Relaxed point defects in Rh2Se9Cl6 (I41/a)

Each is one defect in a periodic cell, named by the atoms that it adds and removes. Nearby atoms may have rearranged, and its site needn't be the most stable one. Unless it was free, the lattice is the bulk crystal's, which may come from another functional.

One Se vacancy (Cl24Rh8Se35, charge -1, atomic moments summing to 0.7 μB), loosely relaxed in r2SCAN+rVV10:
67
Lattice="-12.2126 0 0 0 -12.2126 0 -6.1063 -6.1063 11.7714" pbc="T T T"
Se -6.085 -9.17 0.177
Se -0.387 -4.22 0.587
Se -11.817 -1.899 0.577
Se -1.802 -1.022 0.938
Se -10.403 -5.099 0.95
Cl -3.515 -4.299 1.067
Cl -8.693 -1.806 1.088
Cl -4.531 -12.429 1.488
Cl -7.663 -5.887 1.498
Se -7.862 -9.222 1.734
Se -4.326 -9.104 1.744
Cl -10.687 -11.53 2.227
Cl -1.544 -6.802 2.225
Rh -1.708 -4.434 2.578
Rh -10.512 -1.686 2.581
Se -7.068 -11.28 2.867
Se -5.123 -7.036 2.867
Se -10.088 -4.006 3.021
Se -2.132 -2.114 3.005
Rh -4.739 -10.878 3.297
Rh -7.447 -7.454 3.293
Cl -9.815 -7.627 3.64
Cl -2.375 -10.707 3.654
Se -12.289 -13.501 4.147
Se -12.148 -4.833 4.153
Cl -8.936 -13.675 4.371
Cl -3.295 -4.646 4.363
Cl -4.84 -12.721 4.772
Cl -7.356 -5.624 4.792
Se -8.145 -10.964 4.957
Se -4.057 -7.366 4.96
Se -4.948 -9.564 5.306
Se -7.252 -8.767 5.307
Se -12.228 -3.057 5.706
Se -6.095 -15.273 6.076
Se -11.066 -9.568 6.457
Se -13.375 -8.75 6.463
Se -10.164 -7.392 6.829
Se -14.274 -10.919 6.852
Cl -10.984 -12.75 6.967
Cl -13.462 -5.574 6.972
Cl -15.04 -13.697 7.403
Cl -9.367 -4.623 7.383
Se -6.152 -13.491 7.628
Se -6.054 -4.829 7.632
Cl -8.491 -10.738 8.039
Cl -15.94 -7.589 8.055
Rh -10.862 -10.885 8.44
Rh -13.568 -7.437 8.447
Se -8.223 -14.288 8.745
Se -16.197 -16.241 8.761
Se -13.195 -11.228 8.944
Se -11.228 -7.094 8.928
Rh -7.82 -16.612 9.189
Rh -16.607 -13.917 9.196
Cl -16.765 -11.555 9.565
Cl -7.655 -6.763 9.564
Se -13.731 -9.194 10.082
Se -10.681 -9.123 10.07
Cl -10.611 -12.426 10.255
Cl -13.813 -5.9 10.268
Cl -9.672 -16.503 10.657
Cl -14.779 -14.025 10.691
Se -16.53 -17.33 10.828
Se -7.905 -13.198 10.818
Se -6.51 -16.42 11.2
Se -17.928 -14.114 11.196

One Se vacancy (Cl24Rh8Se35, charge -3, atomic moments summing to 0.7 μB), loosely relaxed in r2SCAN+rVV10:
67
Lattice="-12.2126 0 0 0 -12.2126 0 -6.1063 -6.1063 11.7714" pbc="T T T"
Se -6.081 -9.144 0.208
Se -0.465 -4.132 0.563
Se -11.867 -1.836 0.625
Se -10.483 -5.025 0.842
Se -1.865 -0.965 1.007
Cl -8.712 -1.792 1.108
Cl -3.585 -4.177 1.225
Cl -7.652 -5.818 1.362
Cl -4.543 -12.471 1.462
Se -7.888 -9.241 1.739
Se -4.364 -9.058 1.797
Cl -1.573 -6.741 2.215
Cl -10.705 -11.524 2.269
Rh -1.692 -4.377 2.625
Rh -10.52 -1.682 2.605
Se -7.087 -11.235 2.897
Se -10.092 -4.006 2.942
Se -5.26 -7.031 2.98
Cl -10.005 -7.532 3.133
Se -2.131 -2.07 3.088
Rh -7.62 -7.381 3.22
Rh -4.763 -10.885 3.275
Cl -2.373 -10.758 3.572
Se -12.1 -4.853 4.135
Se -12.253 -13.522 4.234
Cl -8.924 -13.706 4.375
Cl -3.12 -4.652 4.526
Cl -4.932 -12.757 4.731
Cl -7.53 -5.521 4.71
Se -8.419 -10.754 5.018
Se -4.115 -7.514 4.983
Se -5.082 -9.629 5.303
Se -7.627 -8.537 5.387
Se -12.118 -3.118 5.739
Se -6.144 -15.315 6.096
Se -10.905 -9.763 6.228
Se -13.459 -8.765 6.492
Se -9.925 -7.676 6.465
Se -14.304 -10.946 6.773
Cl -10.751 -12.828 7.117
Cl -12.785 -5.866 7.209
Cl -15.118 -13.836 7.315
Cl -9.293 -4.701 7.5
Se -6.2 -13.536 7.645
Se -6.025 -4.858 7.659
Cl -15.792 -7.318 8.152
Rh -10.843 -10.774 8.401
Cl -8.472 -10.532 8.399
Rh -13.459 -7.689 8.627
Se -13.107 -11.425 8.724
Se -16.148 -16.25 8.785
Se -8.239 -14.348 8.818
Rh -16.611 -13.93 9.181
Rh -7.738 -16.646 9.273
Se -11.119 -8.505 9.365
Cl -16.82 -11.554 9.498
Cl -7.547 -6.791 9.639
Se -14.072 -9.479 10.075
Cl -10.594 -12.211 10.384
Cl -13.61 -6.019 10.37
Cl -14.755 -14.001 10.632
Cl -9.584 -16.564 10.745
Se -16.404 -17.319 10.875
Se -7.907 -13.208 10.857
Se -17.896 -14.093 11.216
Se -6.401 -16.424 11.265
Se -12.2 -9.19 11.413

One Cl vacancy (Cl23Rh8Se36, charge +1), loosely relaxed in r2SCAN+rVV10:
67
Lattice="-12.2126 0 0 0 -12.2126 0 -6.1063 -6.1063 11.7714" pbc="T T T"
Se -6.131 -9.119 0.129
Se -0.373 -4.215 0.601
Se -11.779 -1.905 0.591
Se -10.398 -5.107 0.942
Se -1.743 -1.025 0.98
Cl -3.509 -4.301 1.092
Cl -8.628 -1.806 1.105
Cl -7.662 -5.815 1.508
Cl -4.57 -12.577 1.672
Se -7.921 -9.096 1.689
Se -4.376 -9.095 1.705
Cl -10.63 -11.556 2.229
Cl -1.549 -6.804 2.216
Rh -1.69 -4.439 2.598
Rh -10.464 -1.713 2.595
Se -7.109 -11.187 2.753
Se -5.151 -6.985 2.848
Se -10.06 -4.039 3.026
Se -2.064 -2.12 3.05
Rh -4.767 -10.826 3.213
Rh -7.465 -7.392 3.29
Cl -9.825 -7.614 3.646
Cl -2.497 -10.949 3.789
Se -12.218 -13.512 4.173
Se -12.122 -4.847 4.153
Cl -8.872 -13.674 4.371
Cl -3.276 -4.664 4.383
Cl -7.401 -5.61 4.842
Se -8.092 -10.966 4.886
Se -4.016 -7.305 4.892
Se -4.943 -9.514 5.227
Se -7.238 -8.738 5.279
Se -12.178 -3.075 5.72
Se -6.211 -15.341 6.098
Se -11.037 -9.541 6.471
Se -13.349 -8.751 6.468
Se -14.254 -10.924 6.862
Se -10.143 -7.353 6.85
Cl -10.961 -12.706 6.971
Cl -13.451 -5.597 6.991
Cl -15.225 -13.637 7.23
Cl -9.39 -4.633 7.466
Se -6.204 -13.535 7.62
Se -6.09 -4.857 7.691
Cl -8.478 -10.725 8.038
Cl -15.921 -7.6 8.064
Rh -10.836 -10.873 8.462
Rh -13.56 -7.439 8.469
Se -16.222 -16.237 8.767
Se -8.253 -14.294 8.792
Se -13.156 -11.272 8.916
Se -11.239 -7.036 8.916
Rh -16.626 -13.906 9.16
Rh -7.832 -16.615 9.264
Cl -16.793 -11.55 9.545
Cl -7.667 -6.763 9.644
Se -13.979 -9.211 10.031
Se -10.429 -9.101 10.025
Cl -10.601 -12.43 10.266
Cl -13.805 -5.881 10.269
Cl -14.728 -13.991 10.581
Cl -9.694 -16.521 10.747
Se -7.881 -13.186 10.843
Se -16.515 -17.309 10.856
Se -17.9 -14.103 11.191
Se -6.49 -16.399 11.254
Se -12.208 -9.151 11.583

One Cl vacancy (Cl23Rh8Se36, charge -1), loosely relaxed in r2SCAN+rVV10:
67
Lattice="-12.2126 0 0 0 -12.2126 0 -6.1063 -6.1063 11.7714" pbc="T T T"
Se -6.117 -9.007 0.185
Se -0.382 -4.188 0.572
Se -11.805 -1.885 0.59
Se -10.404 -5.113 0.936
Se -1.801 -0.983 0.969
Cl -3.519 -4.297 1.095
Cl -8.633 -1.817 1.115
Cl -7.728 -5.854 1.519
Cl -4.464 -12.602 1.617
Se -7.834 -9.243 1.736
Se -4.292 -8.973 1.656
Cl -10.643 -11.558 2.203
Cl -1.5 -6.757 2.208
Rh -1.688 -4.392 2.586
Rh -10.479 -1.71 2.587
Se -5.136 -7.042 2.874
Se -6.939 -11.435 3.009
Se -10.077 -4.034 3.011
Se -2.104 -2.081 3.039
Rh -4.74 -10.866 3.288
Rh -7.477 -7.459 3.311
Cl -9.848 -7.614 3.695
Cl -2.361 -10.856 3.773
Se -12.141 -4.826 4.148
Se -12.236 -13.497 4.151
Cl -8.954 -13.741 4.421
Cl -3.238 -4.601 4.395
Cl -7.368 -5.617 4.816
Se -4.066 -7.454 4.946
Se -8.175 -10.923 4.975
Se -4.944 -9.669 5.263
Se -7.247 -8.784 5.312
Se -12.184 -3.051 5.707
Se -6.211 -15.283 6.038
Se -11.034 -9.555 6.487
Se -13.345 -8.73 6.461
Se -14.24 -10.911 6.798
Se -10.142 -7.367 6.842
Cl -10.948 -12.692 7.007
Cl -13.457 -5.593 7.008
Cl -15.241 -13.612 7.188
Cl -9.39 -4.63 7.41
Se -6.254 -13.499 7.567
Se -6.048 -4.834 7.603
Cl -8.478 -10.69 8.225
Cl -15.935 -7.601 8.158
Rh -10.849 -10.86 8.506
Rh -13.566 -7.439 8.481
Se -16.205 -16.197 8.716
Se -8.284 -14.308 8.774
Se -13.185 -11.26 8.893
Se -11.241 -7.033 8.909
Rh -16.663 -13.874 9.108
Rh -7.806 -16.628 9.19
Cl -16.833 -11.509 9.474
Cl -7.626 -6.781 9.545
Se -13.996 -9.213 10.035
Se -10.45 -9.086 10.061
Cl -10.646 -12.423 10.306
Cl -13.787 -5.873 10.283
Cl -14.795 -13.977 10.547
Cl -9.629 -16.569 10.698
Se -16.502 -17.283 10.802
Se -7.899 -13.206 10.826
Se -17.911 -14.083 11.147
Se -6.482 -16.401 11.185
Se -12.238 -9.132 11.602

One Cl vacancy (Cl23Rh8Se36, charge -3), loosely relaxed in r2SCAN+rVV10:
67
Lattice="-12.2126 0 0 0 -12.2126 0 -6.1063 -6.1063 11.7714" pbc="T T T"
Se -6.031 -9.121 0.221
Se -11.563 -1.598 0.498
Se -0.675 -4.555 0.599
Se -10.776 -5.497 0.891
Se -1.498 -0.703 0.938
Cl -8.516 -1.666 1.129
Cl -3.687 -4.398 1.229
Cl -4.509 -12.354 1.546
Cl -7.643 -5.848 1.57
Se -7.831 -9.177 1.738
Se -4.292 -9.05 1.817
Rh -10.37 -1.714 2.564
Cl -1.747 -7.001 2.652
Rh -1.822 -4.591 2.714
Se -7.036 -11.255 2.877
Se -10.165 -4.041 2.862
Se -2.053 -2.22 2.91
Se -5.124 -7.002 2.982
Rh -7.447 -7.441 3.338
Rh -4.739 -10.831 3.362
Cl -9.83 -7.676 3.637
Cl -2.381 -10.661 3.727
Se -12.256 -13.572 3.991
Se -12.129 -4.833 4.122
Cl -8.848 -13.714 4.405
Cl -3.385 -4.652 4.582
Cl -4.871 -12.689 4.807
Se -8.195 -10.98 4.92
Cl -7.402 -5.638 4.853
Se -4.138 -7.323 5.116
Se -7.304 -8.773 5.337
Se -5.004 -9.561 5.403
Se -12.134 -3.039 5.655
Se -6.092 -15.292 6.162
Se -11.095 -9.52 6.382
Se -13.389 -8.735 6.409
Se -14.244 -10.975 6.736
Se -10.191 -7.317 6.724
Cl -10.931 -12.672 6.898
Cl -13.455 -5.575 7.004
Cl -14.96 -13.672 7.274
Cl -9.423 -4.61 7.284
Se -6.214 -13.524 7.715
Se -5.96 -4.803 7.763
Cl -8.494 -10.651 8.019
Cl -15.934 -7.609 8.123
Rh -10.86 -10.84 8.387
Rh -13.556 -7.44 8.439
Se -13.174 -11.278 8.823
Se -11.23 -7.031 8.826
Se -8.163 -14.409 8.93
Se -16.235 -16.103 8.975
Rh -16.528 -13.734 9.143
Rh -7.882 -16.782 9.16
Cl -16.616 -11.334 9.178
Cl -7.805 -6.971 9.191
Se -13.974 -9.221 9.986
Se -10.41 -9.097 9.963
Cl -10.64 -12.373 10.199
Cl -13.704 -5.912 10.268
Cl -9.787 -16.621 10.593
Cl -14.661 -13.853 10.633
Se -7.651 -12.932 10.865
Se -16.811 -17.58 10.991
Se -17.707 -13.804 11.237
Se -6.781 -16.75 11.303
Se -12.181 -9.162 11.515

One Cl vacancy (Cl23Rh8Se36, charge -2, atomic moments summing to 0.7 μB), loosely relaxed in r2SCAN+rVV10:
67
Lattice="-12.2126 0 0 0 -12.2126 0 -6.1063 -6.1063 11.7714" pbc="T T T"
Se -6.049 -9.132 0.208
Se -0.549 -4.449 0.626
Se -11.618 -1.592 0.553
Se -1.683 -0.983 0.949
Se -10.683 -5.362 1.066
Cl -8.564 -1.761 1.101
Cl -3.637 -4.358 1.165
Cl -4.551 -12.386 1.52
Cl -7.651 -5.887 1.575
Se -7.828 -9.211 1.749
Se -4.303 -9.062 1.793
Cl -1.72 -6.906 2.531
Rh -10.421 -1.796 2.553
Rh -1.796 -4.506 2.673
Se -7.021 -11.289 2.876
Se -2.07 -2.153 2.944
Se -5.133 -7.015 2.957
Se -10.126 -4.119 3.026
Rh -4.719 -10.848 3.34
Rh -7.446 -7.472 3.348
Cl -2.355 -10.666 3.69
Cl -9.821 -7.727 3.681
Se -12.2 -13.526 4.026
Se -12.184 -4.837 4.177
Cl -8.847 -13.731 4.369
Cl -3.388 -4.601 4.509
Cl -4.809 -12.701 4.797
Se -8.154 -11.019 4.934
Cl -7.403 -5.665 4.864
Se -4.12 -7.337 5.071
Se -7.278 -8.807 5.341
Se -4.964 -9.567 5.373
Se -12.208 -3.007 5.67
Se -6.095 -15.279 6.11
Se -11.08 -9.513 6.431
Se -13.385 -8.738 6.421
Se -14.236 -10.96 6.759
Se -10.193 -7.312 6.777
Cl -10.913 -12.669 6.911
Cl -13.498 -5.585 7.004
Cl -14.952 -13.702 7.308
Cl -9.436 -4.579 7.308
Se -6.167 -13.492 7.639
Se -6.02 -4.807 7.689
Cl -8.486 -10.651 8.054
Cl -15.941 -7.622 8.12
Rh -10.849 -10.851 8.416
Rh -13.566 -7.45 8.454
Se -8.181 -14.334 8.822
Se -13.167 -11.268 8.845
Se -16.209 -16.157 8.854
Se -11.249 -7.016 8.87
Rh -7.878 -16.685 9.15
Rh -16.544 -13.813 9.134
Cl -16.632 -11.425 9.301
Cl -7.784 -6.859 9.343
Se -13.989 -9.221 10.013
Se -10.445 -9.096 9.992
Cl -10.648 -12.404 10.212
Cl -13.754 -5.897 10.261
Cl -9.751 -16.522 10.611
Cl -14.697 -13.943 10.639
Se -7.701 -13.021 10.76
Se -16.729 -17.396 10.866
Se -6.684 -16.563 11.225
Se -17.769 -13.89 11.185
Se -12.209 -9.154 11.557

One Cl vacancy (Cl23Rh8Se36, charge -4, atomic moments summing to 0.8 μB), loosely relaxed in r2SCAN+rVV10:
67
Lattice="-12.2126 0 0 0 -12.2126 0 -6.1063 -6.1063 11.7714" pbc="T T T"
Se -6.039 -9.146 0.211
Se -11.549 -1.561 0.52
Se -0.611 -4.557 0.626
Se -1.515 -0.698 0.92
Se -10.731 -5.542 1.003
Cl -8.513 -1.67 1.146
Cl -3.652 -4.411 1.211
Cl -4.525 -12.359 1.536
Cl -7.583 -5.897 1.534
Se -7.82 -9.19 1.75
Se -4.295 -9.059 1.802
Cl -1.736 -7.028 2.643
Rh -10.379 -1.667 2.596
Rh -1.794 -4.614 2.719
Se -7.043 -11.278 2.883
Se -10.172 -4.095 2.939
Se -2.041 -2.235 2.906
Se -5.113 -7.009 2.983
Rh -7.43 -7.449 3.341
Rh -4.747 -10.833 3.357
Cl -2.385 -10.667 3.721
Cl -9.81 -7.718 3.655
Se -12.258 -13.527 3.979
Se -12.121 -4.871 4.165
Cl -8.831 -13.654 4.439
Cl -3.394 -4.672 4.569
Cl -4.879 -12.698 4.79
Cl -7.371 -5.633 4.839
Se -8.166 -11.019 4.95
Se -4.126 -7.325 5.119
Se -7.29 -8.779 5.341
Se -4.995 -9.567 5.405
Se -12.189 -3.02 5.634
Se -6.131 -15.282 6.165
Se -11.1 -9.512 6.386
Se -13.387 -8.722 6.418
Se -14.235 -10.977 6.722
Se -10.202 -7.3 6.728
Cl -10.953 -12.667 6.917
Cl -13.479 -5.562 7.027
Cl -14.948 -13.615 7.216
Cl -9.435 -4.622 7.249
Se -6.234 -13.494 7.695
Se -5.945 -4.787 7.777
Cl -8.511 -10.646 8.03
Cl -15.942 -7.611 8.127
Rh -10.88 -10.828 8.395
Rh -13.567 -7.431 8.451
Se -13.19 -11.273 8.827
Se -11.245 -7.015 8.832
Se -16.236 -16.069 8.929
Se -8.166 -14.405 8.927
Rh -7.897 -16.785 9.136
Rh -16.528 -13.698 9.082
Cl -16.616 -11.29 9.197
Cl -7.813 -6.974 9.175
Se -13.98 -9.214 10.003
Se -10.434 -9.085 9.977
Cl -10.664 -12.369 10.204
Cl -13.728 -5.898 10.274
Cl -9.811 -16.607 10.567
Cl -14.647 -13.88 10.566
Se -7.59 -12.877 10.837
Se -16.863 -17.667 11.02
Se -17.685 -13.81 11.179
Se -6.808 -16.785 11.289
Se -12.195 -9.147 11.542

One interstitial Rh atom (Cl24Rh9Se36, charge +1), loosely relaxed in r2SCAN+rVV10:
69
Lattice="-12.2126 0 0 0 -12.2126 0 -6.1063 -6.1063 11.7714" pbc="T T T"
Rh -6.109 -12.205 0.009
Se -6.06 -9.753 0.176
Se -0.328 -4.222 0.559
Se -11.733 -1.915 0.574
Se -10.34 -5.096 0.949
Se -1.682 -1.025 0.885
Cl -3.487 -4.216 1.02
Cl -8.637 -1.605 1.145
Cl -7.624 -5.957 1.395
Cl -4.508 -12.567 1.651
Se -7.903 -9.399 1.766
Se -4.289 -9.267 1.776
Cl -1.552 -6.772 2.169
Cl -10.732 -11.518 2.299
Rh -1.672 -4.41 2.537
Rh -10.489 -1.671 2.617
Se -5.134 -7.133 2.732
Se -7.11 -11.357 3.017
Se -10.053 -4 3.03
Se -2.071 -2.092 2.967
Rh -7.445 -7.517 3.2
Rh -4.754 -10.929 3.417
Cl -9.806 -7.67 3.562
Cl -2.388 -10.809 3.769
Se -12.13 -4.831 4.121
Se -12.272 -13.497 4.166
Cl -3.3 -4.662 4.273
Cl -9.007 -13.66 4.483
Cl -7.312 -5.662 4.667
Se -4.02 -7.354 4.818
Cl -4.859 -12.735 4.909
Se -8.157 -10.913 5.098
Se -4.938 -9.517 5.335
Se -7.242 -8.715 5.291
Se -12.257 -3.07 5.695
Se -6.071 -15.232 6.086
Se -11.089 -9.582 6.486
Se -13.395 -8.785 6.458
Se -10.172 -7.385 6.682
Cl -13.486 -5.564 6.882
Se -14.31 -10.953 6.969
Cl -11.015 -12.633 7.115
Cl -9.316 -4.644 7.304
Cl -15.026 -13.64 7.506
Se -6.051 -4.801 7.618
Se -6.2 -13.475 7.664
Cl -15.947 -7.499 8.029
Cl -8.525 -10.62 8.22
Rh -13.581 -7.371 8.373
Rh -10.887 -10.777 8.58
Se -16.255 -16.205 8.821
Se -8.28 -14.302 8.751
Se -11.224 -6.942 8.761
Se -13.195 -11.174 9.054
Rh -7.833 -16.629 9.17
Rh -16.652 -13.886 9.245
Cl -7.584 -6.783 9.482
Cl -16.775 -11.525 9.611
Se -14.034 -9.039 10.009
Se -10.424 -8.897 10.012
Cl -13.82 -5.737 10.142
Cl -10.699 -12.336 10.385
Cl -9.683 -16.707 10.644
Cl -14.837 -14.077 10.761
Se -7.99 -13.21 10.832
Se -16.642 -17.272 10.904
Se -6.592 -16.385 11.215
Se -17.999 -14.078 11.22
Se -12.26 -8.552 11.606

One interstitial Rh atom (Cl24Rh9Se36, charge +3), loosely relaxed in r2SCAN+rVV10:
69
Lattice="-12.2126 0 0 0 -12.2126 0 -6.1063 -6.1063 11.7714" pbc="T T T"
Rh -9.178 -5.33 0.102
Se -5.912 -9.212 0.157
Se -11.941 -2.239 0.515
Se -0.696 -4.435 0.794
Cl -8.979 -3.044 0.814
Se -1.826 -1.127 0.908
Cl -3.688 -4.386 1.214
Cl -4.392 -12.434 1.478
Se -7.74 -9.337 1.631
Se -10.935 -5.795 1.553
Cl -7.477 -5.709 1.602
Cl -10.334 -12.045 1.76
Se -4.222 -9.107 1.789
Rh -10.528 -2.097 2.475
Cl -1.607 -6.802 2.558
Se -6.944 -11.398 2.754
Rh -1.939 -4.408 2.822
Se -5.12 -7.122 2.973
Se -2.147 -2.047 3.072
Rh -4.664 -10.911 3.299
Rh -7.474 -7.566 3.251
Cl -9.862 -7.754 3.389
Se -10.344 -4.278 3.396
Cl -2.311 -10.676 3.647
Se -12.16 -13.47 3.99
Cl -8.809 -13.984 4.09
Se -12.482 -4.76 4.51
Cl -3.516 -4.596 4.59
Se -8.196 -11.125 4.725
Cl -4.763 -12.741 4.781
Cl -7.469 -5.825 4.857
Se -4.167 -7.442 5.122
Se -7.35 -8.94 5.198
Se -5.003 -9.669 5.34
Se -12.199 -14.978 5.802
Se -6.022 -15.072 6.081
Se -13.177 -8.479 6.333
Se -10.883 -9.32 6.37
Se -14.123 -10.658 6.634
Cl -10.749 -12.489 6.751
Se -9.983 -7.133 6.814
Cl -13.438 -5.156 7.262
Cl -9.305 -4.494 7.322
Cl -15.094 -13.338 7.59
Se -5.99 -4.655 7.608
Se -6.19 -13.337 7.674
Cl -15.807 -7.402 8.019
Cl -8.328 -10.564 8.066
Rh -10.7 -10.7 8.319
Rh -13.438 -7.231 8.391
Se -8.271 -14.238 8.705
Se -13.026 -11.089 8.689
Se -16.211 -15.941 8.769
Se -11.118 -6.852 8.86
Rh -7.781 -16.541 9.155
Rh -16.698 -13.648 9.317
Cl -7.552 -6.682 9.543
Se -13.817 -9.068 9.811
Se -10.314 -8.966 9.929
Cl -16.724 -11.187 10.001
Cl -10.608 -12.308 10.109
Cl -13.77 -5.944 10.398
Cl -9.611 -16.489 10.644
Se -16.485 -17.165 10.774
Se -8.091 -13.105 10.755
Cl -14.932 -13.552 10.995
Se -6.512 -16.4 11.181
Se -5.922 -14.035 11.225
Se -12.107 -9.082 11.446

One interstitial Rh atom (Cl24Rh9Se36, charge -1), loosely relaxed in r2SCAN+rVV10:
69
Lattice="-12.2126 0 0 0 -12.2126 0 -6.1063 -6.1063 11.7714" pbc="T T T"
Se -6.138 -9.076 0.165
Se -0.406 -4.383 0.59
Se -11.864 -1.492 0.571
Se -2.073 -1.22 0.806
Se -10.469 -5.139 1.027
Cl -3.518 -4.507 1.083
Cl -8.745 -1.558 1.102
Cl -4.733 -12.425 1.393
Rh -12.861 -11.719 1.586
Cl -7.585 -5.855 1.602
Se -4.313 -9.032 1.655
Se -7.835 -9.167 1.791
Cl -1.494 -6.973 2.423
Cl -10.719 -11.158 2.56
Rh -1.687 -4.608 2.62
Rh -10.569 -1.536 2.6
Se -7.007 -11.259 2.899
Se -5.085 -7.007 2.9
Se -10.1 -3.845 2.948
Se -2.231 -2.323 2.964
Rh -4.668 -10.848 3.194
Cl -2.172 -10.639 3.312
Rh -7.386 -7.437 3.378
Cl -9.749 -7.618 3.755
Se -12.475 -13.463 4.013
Se -12.081 -4.805 4.16
Cl -8.954 -13.602 4.421
Cl -3.309 -4.729 4.455
Cl -4.671 -12.672 4.699
Se -3.959 -7.357 4.947
Cl -7.318 -5.631 4.891
Se -8.055 -10.961 4.999
Se -4.807 -9.587 5.246
Se -7.108 -8.783 5.356
Se -12.262 -3.038 5.666
Se -6.137 -15.32 6.127
Se -11.058 -9.551 6.422
Se -13.372 -8.768 6.439
Se -14.273 -10.961 6.785
Se -10.166 -7.361 6.812
Cl -11.007 -12.684 6.904
Cl -13.475 -5.639 6.995
Cl -15.021 -13.694 7.322
Cl -9.406 -4.64 7.427
Se -6.206 -13.502 7.615
Se -6.035 -4.828 7.736
Cl -8.524 -10.704 8.074
Cl -15.953 -7.633 8.118
Rh -10.895 -10.879 8.42
Rh -13.585 -7.475 8.461
Se -16.196 -16.142 8.841
Se -8.221 -14.36 8.833
Se -13.199 -11.318 8.845
Se -11.261 -7.066 8.892
Rh -16.605 -13.802 9.144
Rh -7.828 -16.686 9.274
Cl -16.74 -11.427 9.32
Cl -7.728 -6.85 9.551
Se -14.017 -9.255 10.013
Se -10.477 -9.141 10.018
Cl -10.712 -12.464 10.199
Cl -13.773 -5.914 10.257
Cl -9.704 -16.557 10.714
Cl -14.787 -13.862 10.682
Se -7.813 -13.081 10.764
Se -16.546 -17.255 10.865
Se -17.862 -13.915 11.175
Se -6.565 -16.441 11.357
Se -12.254 -9.219 11.567

One interstitial Rh atom (Cl24Rh9Se36, charge -3), relaxed in r2SCAN+rVV10:
69
Lattice="-12.2126 0 0 0 -12.2126 0 -6.1063 -6.1063 11.7714" pbc="T T T"
Se -6.368 -9.616 0.194
Rh -7.185 -11.768 0.574
Se -0.448 -4.19 0.584
Se -11.701 -1.874 0.581
Se -10.642 -5.364 0.903
Cl -8.502 -1.575 1.003
Se -1.542 -0.756 0.999
Cl -3.557 -4.184 1.153
Cl -7.638 -5.881 1.438
Cl -4.342 -12.531 1.593
Se -4.392 -9.192 1.686
Se -7.983 -9.203 1.957
Cl -1.595 -6.762 2.294
Cl -10.62 -11.459 2.359
Rh -1.693 -4.374 2.625
Rh -10.377 -1.631 2.58
Se -5.115 -7.079 2.809
Se -7.055 -11.289 2.85
Se -10.022 -3.965 2.964
Se -2.019 -2.061 3.051
Rh -4.729 -10.895 3.301
Rh -7.42 -7.356 3.321
Cl -2.324 -10.724 3.687
Cl -9.8 -7.427 3.683
Se -12.158 -13.51 4.136
Se -12.044 -4.776 4.092
Cl -8.844 -13.628 4.381
Cl -3.26 -4.62 4.412
Cl -7.207 -5.433 4.735
Cl -4.93 -12.688 4.838
Se -4.003 -7.423 4.878
Se -8.446 -10.546 5.332
Se -4.956 -9.569 5.29
Se -7.234 -8.572 5.422
Se -12.097 -3.049 5.7
Se -6.216 -15.223 6.148
Se -10.772 -9.769 6.391
Se -13.258 -8.821 6.385
Se -14.149 -10.981 6.686
Se -10.166 -7.434 6.662
Cl -13.487 -5.681 6.884
Cl -10.723 -12.802 7.064
Cl -15.074 -13.83 7.277
Cl -9.458 -4.608 7.259
Se -6.297 -13.456 7.714
Se -6.081 -4.803 7.664
Cl -15.953 -7.627 8.07
Rh -13.58 -7.522 8.367
Rh -10.726 -10.939 8.532
Cl -8.342 -10.773 8.664
Se -11.241 -7.116 8.739
Se -13.089 -11.353 8.761
Se -16.321 -16.102 8.906
Se -8.249 -14.397 8.977
Rh -7.922 -16.785 9.139
Rh -16.629 -13.728 9.139
Cl -16.664 -11.344 9.131
Cl -7.778 -6.962 9.202
Se -13.957 -9.305 9.92
Se -10.39 -9.091 9.989
Cl -13.811 -5.787 10.041
Cl -10.801 -12.451 10.409
Cl -9.831 -16.741 10.588
Cl -14.762 -13.853 10.611
Se -16.742 -17.272 10.889
Se -7.834 -13.326 11.024
Se -6.786 -16.695 11.255
Se -17.707 -13.753 11.293
Se -12.207 -9.12 11.487

One interstitial Rh atom (Cl24Rh9Se36, charge +2, atomic moments summing to 0.9 μB), loosely relaxed in r2SCAN+rVV10:
69
Lattice="-12.2126 0 0 0 -12.2126 0 -6.1063 -6.1063 11.7714" pbc="T T T"
Rh -9.144 -5.373 0.049
Se -5.905 -9.177 0.158
Se -11.923 -2.281 0.523
Se -0.707 -4.473 0.836
Cl -8.945 -3.016 0.838
Se -1.782 -1.132 0.888
Cl -3.768 -4.291 1.265
Cl -4.394 -12.405 1.464
Se -7.741 -9.299 1.62
Se -11.001 -5.786 1.603
Cl -7.444 -5.75 1.559
Cl -10.335 -12.035 1.763
Se -4.22 -9.091 1.797
Rh -10.517 -2.097 2.474
Cl -1.862 -6.779 2.569
Se -6.957 -11.374 2.739
Rh -1.993 -4.387 2.838
Se -5.107 -7.098 2.988
Se -2.138 -2.016 3.062
Rh -7.455 -7.548 3.246
Rh -4.676 -10.9 3.294
Cl -9.835 -7.764 3.415
Se -10.381 -4.296 3.38
Cl -2.321 -10.666 3.655
Se -12.156 -13.476 3.994
Cl -8.813 -13.961 4.099
Se -12.51 -4.757 4.49
Cl -3.548 -4.554 4.63
Se -8.205 -11.113 4.713
Cl -4.784 -12.744 4.758
Cl -7.461 -5.792 4.84
Se -4.183 -7.45 5.144
Se -7.358 -8.928 5.194
Se -5.022 -9.67 5.344
Se -12.253 -14.992 5.8
Se -6.024 -15.078 6.074
Se -10.9 -9.326 6.377
Se -13.199 -8.492 6.36
Se -14.127 -10.682 6.657
Cl -10.749 -12.496 6.766
Se -10.004 -7.14 6.819
Cl -13.44 -5.187 7.287
Cl -9.296 -4.494 7.33
Cl -15.071 -13.368 7.518
Se -5.976 -4.658 7.601
Se -6.167 -13.337 7.662
Cl -8.326 -10.558 8.06
Cl -15.823 -7.436 8.067
Rh -10.698 -10.704 8.326
Rh -13.451 -7.261 8.425
Se -8.239 -14.228 8.705
Se -13.019 -11.112 8.705
Se -16.185 -15.964 8.759
Se -11.131 -6.869 8.873
Rh -7.761 -16.531 9.153
Rh -16.647 -13.659 9.279
Cl -7.545 -6.676 9.532
Se -13.827 -9.105 9.841
Cl -16.679 -11.225 9.917
Se -10.32 -8.974 9.945
Cl -10.573 -12.303 10.122
Cl -13.77 -5.968 10.431
Cl -9.597 -16.465 10.635
Se -8.025 -13.09 10.749
Se -16.47 -17.174 10.776
Cl -14.824 -13.584 10.871
Se -6.485 -16.375 11.176
Se -5.849 -14.02 11.203
Se -12.108 -9.093 11.467
